Relaxed structures from a DFT study of the gas-phase abstraction Ru(PhEt)(chd) + CH3 → Ru(cyclo[C(CH2CH2)CHCHCHCHCH])(chd) + CH4; PhEt: ethylbenzene, chd: 1,3-cyclohexadiene

They can include metastable forms and fragments. Learned potentials proposed many of the starting structures.

A free molecule (14 C, 17 H and 1 Ru atoms, doublet), relaxed in ωB97X-D3(BJ):
32
pbc="F F F"
Ru 0.135 0.739 -0.368
C 0.052 -3.087 0.107
H -0.015 -4.167 0.267
H 0.132 -2.427 0.975
C -0.22 -2.507 -1.239
H -1.314 -2.41 -1.395
H 0.125 -3.199 -2.029
C 0.402 -1.149 -1.485
C 1.634 -0.787 -0.885
H 2.142 -1.488 -0.223
C 2.178 0.518 -1.108
H 3.092 0.811 -0.589
C 1.532 1.444 -1.963
H 1.952 2.44 -2.111
C 0.281 1.096 -2.539
H -0.263 1.819 -3.15
C -0.272 -0.193 -2.307
H -1.25 -0.444 -2.722
C -0.353 2.339 0.93
H -0.1 3.373 0.678
C -1.544 1.717 0.446
H -2.261 2.249 -0.186
C -1.619 0.315 0.77
H -2.423 -0.245 0.274
C -1.327 -0.124 2.201
H -2.151 0.199 2.864
H -1.31 -1.224 2.252
C 0.013 0.469 2.661
H -0.087 0.974 3.64
H 0.761 -0.329 2.801
C 0.537 1.44 1.613
H 1.54 1.836 1.821

The reactants' complex (15 C, 21 H and 1 Ru atoms, doublet), relaxed in ωB97X-D3(BJ):
37
pbc="F F F"
Ru -0.011 0.922 0.426
C 0.076 -1.496 -3.556
H 1.083 -1.194 -3.885
H -0.652 -0.864 -4.089
H -0.086 -2.54 -3.869
C -0.073 -1.346 -2.039
H -1.074 -1.676 -1.718
H 0.653 -1.993 -1.521
C 0.138 0.079 -1.588
C 1.434 0.53 -1.222
H 2.264 -0.179 -1.231
C 1.623 1.848 -0.723
H 2.609 2.166 -0.379
C 0.529 2.756 -0.686
H 0.662 3.763 -0.288
C -0.759 2.321 -1.099
H -1.612 2.996 -1.003
C -0.967 0.992 -1.544
H -1.965 0.652 -1.824
C 0.511 -0.189 2.146
H 1.511 -0.612 2.277
C 0.206 1.155 2.518
H 0.959 1.821 2.947
C -1.117 1.571 2.131
H -1.321 2.645 2.226
C -2.314 0.672 2.412
H -2.6 0.741 3.478
H -3.178 1.043 1.837
C -1.985 -0.776 2.018
H -2.093 -1.459 2.882
H -2.687 -1.138 1.249
C -0.569 -0.853 1.463
H -0.316 -1.812 0.993
C 2.775 -2.632 0.308
H 3.341 -1.741 0.586
H 3.164 -3.312 -0.453
H 1.838 -2.859 0.82
